Relaxed structures: amorphous Si61Al15Zr13B11 oxynitride with 45% N

A learned potential made each cell by melting and quenching, and DFT then relaxed it at 0 K.

A cell of the glass, with its volume free (Al6B4N26O32Si23Zr5), relaxed in r2SCAN+rVV10:
96
Lattice="10.3925 0 0 0 10.3925 0 0 0 10.3925" pbc="T T T"
N 7.771 3.921 0.152
N 4.702 7.293 0.284
Si 7.867 8.972 0.542
N 9.942 5.644 0.737
O 5.075 4.079 0.772
N 7.911 0.25 0.909
Si 9.576 7.313 1.06
Zr 1.354 1.948 1.157
N 9.719 2.634 1.235
Si 9.13 4.237 1.237
Si 6.604 3.743 1.386
Si 1.613 8.878 1.448
O 2.516 3.53 1.479
N 7.998 7.718 1.711
O 0.404 7.911 1.949
Si 3.913 4.064 2.006
Si 4.238 7.19 1.954
O 2.989 8.28 2.039
Al 8.475 1.433 2.15
N 6.874 2.349 2.24
O 1.33 10.375 2.216
O 5.157 0.507 2.565
O 6.745 4.913 2.561
N 3.705 5.65 2.604
B 5.73 1.848 2.982
O 9.217 4.463 2.975
O 4.584 2.935 3.062
N 5.435 7.677 3.071
Si 7.137 7.723 3.191
N 9.31 0.568 3.536
N 1.129 2.259 3.478
Al 0.46 3.889 3.723
Si 0.602 0.692 3.8
Si 7.801 4.919 3.813
O 1.276 5.366 3.862
Si 5.761 10.244 3.923
N 7.161 9.282 3.964
Si 2.837 5.661 4.136
O 7.849 6.518 4.106
N 6.077 1.48 4.495
Si 8.515 10.008 4.698
Al 4.852 7.64 4.828
O 3.39 4.379 4.993
N 3.155 7.084 5.033
N 7.842 3.831 5.128
O 4.767 9.47 5.065
Zr 4.457 2.767 5.245
O 9.334 8.698 5.209
N 0.995 10.351 5.31
Al 7.267 2.121 5.813
N 3.653 1.1 5.87
O 5.732 6.587 5.88
N 8.156 0.519 6.144
O 10.154 4.888 6.139
B 4.519 0.025 6.167
Si 0.171 9.095 6.193
Si 8.637 4.372 6.538
Al 1.999 0.881 6.552
Si 2.557 7.18 6.602
N 0.888 7.598 6.576
O 5.873 2.837 6.889
Si 0.544 5.997 7.07
O 2.167 5.619 7.174
O 7.923 5.642 7.179
Si 6.546 6.462 7.244
O 5.196 10.188 7.289
O 1.659 2.375 7.378
B 8.674 0.166 7.452
O 8.609 3.121 7.583
O 6.962 7.904 7.74
N 9.885 9.775 7.682
O 2.217 10.09 7.797
N 3.38 7.763 8.002
Al 6.57 9.508 8.043
O 5.634 5.504 8.306
O 10.316 5.919 8.549
N 7.778 0.546 8.582
O 3.569 3.782 8.748
Si 2.145 2.814 8.845
Zr 5.55 3.418 8.767
Si 2.797 9.147 8.927
Zr 3.76 6.125 9.181
Si 10.374 9.546 9.379
Zr 9.236 2.349 9.459
N 0.727 3.54 9.568
O 10.353 0.735 9.92
O 2.554 1.668 9.911
O 5.808 1.783 9.864
Si 0.628 5.231 9.853
O 4.065 9.558 9.855
N 6.349 9.23 10.01
Si 6.834 0.565 10.05
O 2.079 5.862 10.144
N 9.286 8.443 10.136
N 1.507 8.995 10.076
B 5.019 8.657 10.239

A cell of the glass, with its volume free (Al6B4N26O32Si23Zr5), relaxed in r2SCAN+rVV10:
96
Lattice="10.6313 0 0 0 10.6313 0 0 0 10.6313" pbc="T T T"
O 9.399 0.11 0.016
N 7.927 2.485 0.301
N 5.548 3.829 0.301
N 7.16 6.526 0.639
O 10.357 2.625 0.855
Si 1.274 3.119 0.911
Zr 8.242 4.794 0.95
O 3.861 6.188 1.122
B 5.038 3.116 1.413
N 0.806 7.274 1.363
Al 1.865 8.817 1.507
O 5.559 1.7 1.566
O 1.987 1.874 1.637
O 1.401 4.588 1.676
Al 7.339 2.05 1.995
N 9.467 5.127 2.61
O 3.223 8.391 2.571
O 1.234 10.065 2.575
N 4.308 3.197 2.688
O 7.627 3.624 2.749
Al 4.242 6.957 2.694
O 8.154 0.8 2.816
Si 1.777 0.911 2.936
Si 4.704 1.503 3.088
Zr 0.546 6.024 3.053
O 5.768 7.613 3.061
B 8.861 4.056 3.342
B 7.205 0.186 3.559
N 3.362 0.614 3.584
O 6.02 0.949 3.865
Si 3.663 4.204 3.932
O 4.195 5.686 3.85
N 7.275 9.482 3.963
O 1.972 4.582 4.151
Al 2.964 9.241 4.152
N 1.014 1.631 4.26
Si 5.971 8.401 4.444
N 9.348 3.433 4.492
O 1.793 7.692 4.538
O 9.207 7.141 4.553
Si 8.32 8.533 4.889
N 4.499 8.899 5.142
Si 10.459 2.389 5.157
N 3.854 3.255 5.341
O 2.326 10.107 5.599
Zr 2.523 1.556 5.743
N 0.287 5.833 5.732
N 7.008 7.751 5.683
O 9.359 9.471 5.714
Si 1.586 4.709 5.79
O 6.614 2.691 5.999
Al 8.261 3.166 5.991
Si 9.238 6.201 5.999
Si 1.446 7.133 6.031
O 1.113 3.214 6.205
N 9.476 1.804 6.41
Si 5.149 3.12 6.439
N 8.227 4.967 6.573
N 2.617 5.866 6.576
Si 4.502 8.971 6.833
N 0.882 8.4 7.029
Si 9.887 8.835 7.125
Si 1.822 9.813 7.143
O 4.52 1.678 7.202
N 5.363 4.702 7.207
O 9.158 7.373 7.211
O 4.859 7.346 7.268
N 1.227 0.728 7.416
Si 4.101 5.87 7.447
Al 6.682 8.048 7.424
N 5.872 9.766 7.57
Si 10.206 1.048 7.731
Si 7.016 5.163 7.757
N 3.23 9.308 7.917
Si 5.34 0.623 8.283
N 9.586 10.07 8.28
N 7.039 6.705 8.644
O 6.411 1.675 8.903
O 9.904 2.044 8.993
O 7.324 4.11 8.983
O 3.788 5.747 9.067
O 1.177 6.8 9.469
O 4.376 0.299 9.572
Si 3.65 9.459 9.617
B 9.421 9.739 9.681
Si 6.631 2.938 9.897
Si 8.21 6.953 9.965
N 9.318 8.31 10.048
O 4.743 8.322 10.056
O 1.943 3.604 10.15
N 9.489 5.809 10.311
Zr 5.365 6.471 10.392
Si 9.405 1.749 10.484
Zr 2.274 5.562 10.541
Si 10.564 7.142 10.487
O 2.37 9.411 10.582

A cell of the glass, with its volume free (Al5B5N28O33Si25Zr5), relaxed in r2SCAN+rVV10:
101
Lattice="10.6981 0 0 0 10.6981 0 0 0 10.6981" pbc="T T T"
N 10.345 5.11 0.036
O 4.222 6.618 0.136
Al 4.874 1.446 0.196
O 6.526 2.228 0.246
O 6.033 8.24 0.323
B 7.359 3.387 0.408
O 9.984 9.188 0.478
N 1.633 2.552 0.868
B 1.049 1.413 1.165
Si 9.084 5.254 1.331
O 0.701 7.175 1.325
N 2.496 5.37 1.372
Si 0.804 5.546 1.373
N 7.756 4.124 1.555
N 8.644 6.935 1.553
Si 10.028 7.981 1.575
O 4.341 0.806 1.761
N 0.973 0.34 1.944
Al 4.096 6.185 1.96
N 5.752 5.49 2.138
N 10.382 4.938 2.491
B 6.611 4.464 2.565
Zr 6.774 7.386 2.59
O 6.171 9.35 2.735
O 9.015 0.068 2.791
Si 5.328 0 2.904
O 4.277 7.588 3.034
O 6.525 1.094 3.074
N 10.52 8.694 3.145
Si 10.584 10.391 3.085
Zr 2.61 1.294 3.158
Si 7.992 0.889 3.743
N 6.659 3.78 3.878
N 4.016 0.008 4.03
N 8.797 2.294 4.135
Si 10.486 4.779 4.162
N 3.655 2.902 4.299
B 8.134 3.525 4.274
O 8.697 7.223 4.296
N 0.852 3.336 4.399
N 0.615 0.431 4.486
N 6.182 6.683 4.535
Si 10.209 7.673 4.471
Si 4.692 7.386 4.642
N 8.93 4.596 4.816
N 0.539 6.278 4.8
Si 5.356 3.23 4.911
Al 10.381 2.004 5.07
Si 2.35 3.642 5.064
O 3.321 6.656 5.132
O 7.844 0.194 5.231
Si 4.04 10.022 5.553
O 5.916 1.889 5.679
Zr 7.622 6.024 5.716
Si 1.926 6.224 5.82
N 5.066 8.706 5.78
O 10.336 8.592 5.945
O 2.488 9.405 5.927
Al 0.756 10.028 5.931
O 5.019 4.334 6.036
N 2.227 4.626 6.4
Si 7.06 1.001 6.451
N 7.782 7.945 6.775
O 3.95 0.309 6.909
N 10.058 1.776 6.871
Si 6.338 8.797 7.049
O 1.775 7.168 7.142
O 6.478 10.426 7.25
O 7.282 5.032 7.437
Si 9.343 7.974 7.358
N 1.209 0.051 7.55
Si 2.718 10.157 7.541
B 9.02 2.567 7.551
O 9.913 6.493 7.692
N 7.724 1.925 7.75
Zr 4.039 4.615 7.759
O 9.522 3.729 8.091
Si 0.28 1.254 8.201
N 4.196 6.53 8.384
Si 2.765 7.443 8.395
O 9.77 8.994 8.524
O 3.043 9.027 8.619
N 5.883 8.464 8.666
O 1.163 2.48 8.837
Zr 0.138 4.995 8.773
O 5.446 3.807 8.874
Si 6.853 4.643 8.909
Al 7.122 1.218 9.383
N 2.475 4.459 9.439
O 10.212 0.658 9.54
O 1.864 6.91 9.663
Si 5.446 7.134 9.681
O 6.595 5.993 9.771
Si 9.454 9.921 9.834
O 5.516 0.196 9.872
O 3.613 2.022 9.899
O 7.848 3.758 9.871
Si 6.388 9.459 9.947
Si 2.256 2.861 10.012
N 7.846 10.316 9.964
Si 2.821 5.785 10.443

A cell of the glass, with its volume free (Al6B4N26O32Si23Zr5), relaxed in r2SCAN+rVV10:
96
Lattice="10.2989 0 0 0 10.2989 0 0 0 10.2989" pbc="T T T"
N 10.034 2.321 0.018
Si 6.73 0.222 0.073
O 4.185 7.753 0.119
O 5.18 0.57 0.46
N 2.527 1.333 0.9
O 1.728 5.239 1.042
Si 0.932 1.94 1.172
Zr 1.392 9.515 1.207
O 7.651 2.987 1.492
Si 9.749 6.823 1.512
O 8.693 8.018 1.454
N 7.491 0.134 1.644
Zr 5.7 4.672 1.656
O 6.214 8.009 1.807
O 4.144 3.578 1.912
Al 4.395 7.963 1.858
O 3.084 9.095 1.935
Si 7.528 8.838 2.203
N 0.429 0.635 2.265
O 0.651 7.689 2.365
Si 7.432 1.619 2.536
N 0.971 3.05 2.536
Si 1.048 4.776 2.488
N 9.648 5.431 2.5
O 4.665 6.197 2.611
O 7.236 5.758 2.778
Zr 3.445 1.987 2.862
N 5.864 1.85 3.142
Si 0.085 1.778 3.447
B 8.46 5.382 3.373
Al 6.047 7.067 3.534
N 8.666 1.731 3.67
N 1.909 5.645 3.654
O 4.831 8.449 3.695
Si 1.122 7.122 3.924
O 7.548 8.451 3.876
B 5.899 2.793 4.069
O 3.647 0.484 4.153
O 2.967 3.158 4.457
O 2.127 8.288 4.463
N 5.728 3.957 4.64
Zr 3.717 5.095 4.74
Si 4.61 9.665 4.736
N 8.388 5.139 4.78
N 0.413 1.585 5.11
O 6.128 10.237 5.083
N 5.696 6.379 5.207
N 10.249 7.121 5.194
Si 9.013 1.431 5.358
Si 6.761 5.048 5.444
Si 7.344 9.23 5.406
O 8.839 9.972 5.581
O 0.599 4.413 5.849
Si 9.755 5.56 5.796
Si 2.575 8.012 6.018
O 8.033 2.413 6.102
Zr 1.714 2.823 6.241
N 4.065 8.917 6.229
N 2.91 6.393 6.269
Al 10.032 8.606 6.302
Al 5.349 7.465 6.675
O 3.423 1.41 6.779
N 7.025 8.344 6.78
N 3.667 4 6.972
O 6.914 4.752 7.011
N 1.498 8.989 7.037
O 9.276 5.7 7.339
Al 3.089 10.097 7.381
O 5.884 2.13 7.493
Si 4.363 2.542 7.593
Si 3.415 5.545 7.685
Al 7.589 2.312 7.815
O 9.012 1.16 7.962
O 1.148 2.044 7.978
N 9.46 8.344 8.034
N 4.809 6.46 8.135
Si 7.967 5.24 8.186
Si 7.777 8.183 8.343
Si 0.686 8.778 8.664
O 2.172 5.386 8.781
Si 0.017 1.311 8.885
N 7.249 6.625 8.931
N 8.097 3.8 9.009
B 5.812 6.206 9.119
N 3.401 9.799 9.147
O 3.931 2.284 9.156
O 7.082 9.281 9.407
N 0.545 10.16 9.606
O 7.365 1.58 9.741
N 1.856 7.855 9.696
B 3.266 8.441 9.727
Si 3.74 0.934 10.029
Si 1.484 6.163 10.011
O 5.592 5.303 10.157
Si 8.39 2.811 10.292
O 10.152 6.436 10.28

A cell of the glass, with its volume free (Al6B4N26O32Si23Zr5), relaxed in r2SCAN+rVV10:
96
Lattice="10.482 0 0 0 10.482 0 0 0 10.482" pbc="T T T"
N 10.341 5.128 0.01
O 8.479 3.107 0.084
N 9.186 0.479 0.484
N 6.584 1.193 0.568
Si 8.592 9.321 0.627
O 9.725 8.175 0.736
O 3.905 1.013 0.811
O 6.675 6.364 0.763
N 1.196 0.219 0.875
B 10.445 0.997 0.929
Al 2.22 1.934 0.868
Si 9.703 3.797 0.921
O 0.206 2.39 1.253
Si 3.378 7.328 1.331
O 1.732 7.475 1.33
Zr 10.43 6.478 1.645
N 4.161 5.849 1.801
Si 5.822 6.111 2.104
N 7.735 9.591 2.084
O 3.238 2.794 2.166
Al 1.898 9.368 2.159
Si 6.846 0.613 2.271
N 3.637 8.65 2.298
N 9.294 4.611 2.354
Al 3.142 4.486 2.545
O 1.421 4.856 2.475
Al 4.028 1.242 2.637
O 8.804 7.229 3.029
N 5.413 0.129 3.052
O 2.588 0.446 3.187
N 7.508 1.949 3.184
Si 7.675 8.37 3.222
N 6.547 5.064 3.279
N 6.045 7.552 3.256
Si 4.825 9.014 3.408
Si 6.711 3.332 3.818
N 1.025 9.061 3.829
O 0.576 6.392 4.059
O 0.384 1.17 4.245
Si 1.299 4.84 4.197
Zr 8.914 5.343 4.156
Si 1.571 0.097 4.439
O 5.175 3.086 4.354
N 2.908 4.47 4.39
Si 6.192 6.253 4.606
O 7.646 9.275 4.56
Zr 9.251 2.107 4.715
N 10.476 3.959 4.945
O 7.807 3.708 4.995
Si 0.769 7.829 4.954
O 4.49 8.802 4.961
Si 4.244 4.129 5.31
N 7.579 6.579 5.42
O 5.021 5.596 5.474
O 2.384 0.05 5.821
N 9.803 7.813 5.866
B 8.392 7.518 6.039
Si 7.696 9.854 6.037
O 8.815 0.528 6.138
N 1.967 7.771 6.181
Al 3.276 9.04 6.166
O 1.227 5.329 6.448
O 6.315 10.395 6.623
O 9.851 2.421 6.723
Si 0.258 3.936 6.74
O 4.136 3.458 6.751
N 8.02 8.499 7.14
Si 1.679 6.593 7.375
Si 9.861 8.387 7.538
O 1.548 3.297 7.637
Si 9.591 1.076 7.788
O 9.695 4.62 7.815
N 4.157 8.835 7.891
N 10.227 9.903 8.113
N 3.097 6.1 8.285
N 0.243 7.074 8.347
Zr 6.302 9.313 8.299
O 8.071 1.186 8.627
Zr 3.505 3.919 8.567
B 3.766 10.021 8.684
O 5.81 7.092 8.766
Si 4.123 7.328 8.784
B 1.262 2.6 8.857
N 0.231 1.676 8.973
Si 9.796 5.735 8.991
O 2.553 10.345 8.972
O 4.91 0.308 9.065
O 8.248 6.237 9.152
Al 0.908 0.012 9.426
O 4.986 2.939 9.594
N 2.256 2.906 9.827
Si 7.101 7.079 9.857
N 7.422 8.749 9.971
Si 8.071 1.578 10.239
Si 5.089 1.481 10.279
O 3.901 7.735 10.324

A cell of the glass, with its volume free (Al6B5N27O34Si24Zr5), relaxed in r2SCAN+rVV10:
101
Lattice="10.6829 0 0 0 10.6829 0 0 0 10.6829" pbc="T T T"
N 1.184 10.037 0.054
Zr 6.272 6.362 0.185
N 9.024 0.341 0.284
Si 10.187 9.698 0.365
Al 2.975 10.207 0.541
Si 8.79 4.662 0.593
O 6.994 2.02 0.695
O 2.939 2.114 0.751
O 1.53 6.357 1.079
O 7.696 7.397 1.135
O 4.913 3.653 1.165
O 10.054 5.429 1.366
Al 3.339 6.272 1.396
O 0.81 3.403 1.475
N 7.355 4.665 1.503
Si 6.401 3.216 1.589
O 4.935 7.065 1.664
Si 3.536 3.124 1.869
Si 1.05 4.984 1.943
N 9.735 9.259 1.929
Si 8.69 10.672 2.007
O 2.83 4.624 2.064
Si 8.355 8.271 2.326
N 3.64 10.031 2.254
N 7.335 9.736 2.449
O 9.035 1.329 2.82
Al 4.389 8.391 2.778
O 2.99 7.198 3.144
N 3.834 2.248 3.233
N 6.52 3.127 3.299
Si 7.417 4.623 3.356
Si 3.781 0.508 3.476
O 0.931 5.543 3.534
O 8.721 7.292 3.568
N 8.987 4.412 3.86
O 6.555 5.829 3.954
Si 6.555 9.998 3.96
N 5.411 0.576 4.111
N 5.656 8.509 4.126
Si 5.313 2.306 4.217
Al 9.857 6.07 4.175
Si 1.847 6.891 4.281
O 0.487 7.79 4.337
Zr 9.364 2.447 4.409
O 2.68 0.381 4.694
O 0.638 2.283 4.809
Si 6.1 7.075 4.892
N 7.869 10.255 5.006
Si 1.476 1.095 5.534
O 4.836 6.407 5.614
N 5.031 2.931 5.744
O 0.411 10.526 5.654
O 10.191 5.675 5.851
N 2.284 7.054 5.93
N 8.11 1.931 6.021
B 7.86 0.531 6.106
O 7.167 7.424 6.133
Zr 0.598 8.671 6.229
Al 8.014 8.997 6.294
Si 3.716 6.599 6.728
B 5.012 2.173 6.783
O 9.46 8.197 6.877
N 2.049 1.641 7.102
Si 0.013 4.858 7.127
O 1.568 4.398 7.195
Al 8.274 3.09 7.416
O 7.662 4.734 7.371
N 7.631 10.411 7.373
O 9.967 3.46 7.48
O 3.933 5.295 7.682
N 5.247 1.357 7.856
Zr 8.243 6.468 7.856
Si 2.03 3.107 8.049
N 4.214 7.826 7.963
N 1.407 9.766 7.99
O 10.301 6.047 8.21
Si 6.75 0.628 8.39
B 5.526 7.718 8.358
Si 1.873 0.619 8.496
O 7.775 1.909 8.898
B 4.681 0.674 9.013
N 6.653 7.442 8.968
N 3.366 3.312 9.153
Si 4.325 4.739 9.181
O 1.766 7.469 9.243
Si 0.992 8.976 9.393
N 1.284 2.091 9.46
Si 3.409 7.525 9.508
O 5.783 0.024 9.602
N 3.343 0.685 9.551
O 5.896 4.669 9.608
O 0.831 4.573 9.871
N 10.114 8.438 9.85
B 2.91 2.162 10.024
O 8.591 5.705 10.021
N 3.901 6.077 10.243
Zr 0.017 6.444 10.207
Si 8.358 1.801 10.497
Si 0.407 3.176 10.542
O 3.641 8.728 10.512
N 9.359 3.149 10.676
